Relaxed point defects in Ti6Ga2O (Fm-3m)

Each is one defect in a periodic cell, named by the atoms that it adds and removes. Nearby atoms may have rearranged, and its site needn't be the most stable one. Unless it was free, the lattice is the bulk crystal's, which may come from another functional.

Sc in place of one Ti atom (Ga26O13ScTi77, charge -1), relaxed in r2SCAN:
117
Lattice="12.1361 0 -4.0454 4.0454 -12.1361 0 0 4.0454 -12.1361" pbc="T T T"
Ti 12.134 -8.088 -14.236
Ga 10.125 -6.061 -14.166
Ga 14.154 -6.063 -14.157
Ga 10.122 -2.018 -14.162
Ti 12.14 0.006 -14.234
Ga 10.107 2.02 -14.155
Ti 12.143 -4.043 -14.083
Ti 8.097 -0.005 -14.084
Sc 6.136 -8.089 -12.136
Ti 10.037 -8.089 -12.136
O 12.138 -8.091 -12.133
Ti 14.238 -8.09 -12.127
Ti 8.151 -6.12 -12.135
Ti 4.02 -5.965 -12.136
Ti 12.142 -5.98 -12.134
Ti 5.993 -4.053 -12.138
O 8.1 -4.026 -12.137
Ti 10.21 -4.031 -12.137
Ti 14.075 -4.042 -12.136
Ti 4.054 -2.118 -12.137
Ti 12.142 -2.102 -12.136
Ti 8.102 -1.932 -12.135
Ti 1.947 0.009 -12.134
O 4.053 -0.02 -12.135
Ti 6.161 -0.013 -12.137
Ti 10.032 -0.001 -12.132
O 12.139 0.002 -12.132
Ti 8.088 1.934 -12.135
Ti 4.113 2.077 -12.134
Ti 12.137 2.106 -12.133
Ti 8.157 -8.087 -10.16
Ti 4.047 -4.041 -10.189
Ti 12.15 -4.038 -10.19
Ti 8.099 0 -10.187
Ga 6.087 -6.056 -10.1
Ga 10.127 -6.058 -10.107
Ga 14.163 -6.068 -10.113
Ga 2.027 -2.02 -10.111
Ga 6.078 -2.029 -10.112
Ga 10.122 -2.023 -10.111
Ga 2.047 2.012 -10.099
Ga 6.08 2.015 -10.105
Ga 10.115 2.025 -10.114
Ti 4.014 -8.095 -10.019
Ti 12.135 -8.091 -10.032
Ti 8.105 -4.043 -10.033
Ti 4.06 -0.012 -10.032
Ti 12.143 0.001 -10.031
Ti 12.15 -10.031 -8.091
Ti 5.991 -8.091 -8.097
O 8.098 -8.089 -8.072
Ti 10.209 -8.089 -8.079
Ti 14.078 -8.086 -8.097
Ti 4.041 -6.15 -8.091
Ti 12.144 -6.145 -8.092
Ti 8.112 -5.982 -8.084
Ti 6.155 -4.05 -8.091
O 4.046 -4.045 -8.091
Ti 10.04 -4.04 -8.088
O 12.144 -4.041 -8.09
Ti 8.092 -2.112 -8.09
Ti 4.055 -1.94 -8.089
Ti 12.146 -1.937 -8.089
Ti 2.113 0.001 -8.092
Ti 5.993 -0.004 -8.087
O 8.095 -0.004 -8.089
Ti 10.197 -0.001 -8.099
Ti 4.059 1.939 -8.084
Ti 4.056 -8.088 -6.152
Ti 12.151 -8.083 -6.15
Ti 8.099 -4.045 -6.151
Ti 4.058 0.002 -6.153
Ti 12.114 0.007 -6.16
Ga 6.075 -10.116 -6.069
Ga 10.127 -10.11 -6.07
Ga 14.156 -10.112 -6.07
Ga 6.073 -6.068 -6.073
Ga 10.124 -6.067 -6.068
Ga 14.168 -6.06 -6.07
Ga 2.03 -2.018 -6.068
Ga 6.076 -2.029 -6.071
Ga 10.111 -2.022 -6.069
Ti 8.097 -8.092 -5.983
Ti 4.047 -4.051 -5.992
Ti 12.14 -4.045 -5.991
Ti 8.093 -0.003 -5.992
Ti 8.113 -10.028 -4.054
O 4.048 -8.089 -4.051
Ti 10.04 -8.083 -4.051
Ti 8.094 -6.154 -4.051
Ti 5.99 -4.051 -4.052
O 8.092 -4.051 -4.05
Ti 4.058 -2.109 -4.056
O 4.055 -0.001 -4.064
Ti 6.165 -0.001 -4.058
Ti 4.042 -10.194 -4.048
Ti 12.137 -10.189 -4.047
Ti 6.157 -8.093 -4.046
O 12.139 -8.081 -4.049
Ti 14.241 -8.08 -4.045
Ti 4.054 -5.984 -4.049
Ti 12.15 -5.973 -4.045
Ti 10.197 -4.052 -4.047
Ti 2.116 -4.044 -4.045
Ti 12.107 -2.119 -4.043
Ti 8.098 -1.945 -4.046
Ti 1.947 0.003 -4.039
Ti 10.012 0.002 -4.043
O 12.099 0.002 -4.044
Ti 8.111 -8.08 -2.105
Ti 4.064 -4.052 -2.103
Ga 6.093 -10.096 -2.038
Ga 6.077 -6.075 -2.025
Ga 2.048 -2.034 -2.034
Ga 6.08 -2.03 -2.03
Ti 4.108 -0.001 -1.974
Ti 4.043 -8.091 -1.949
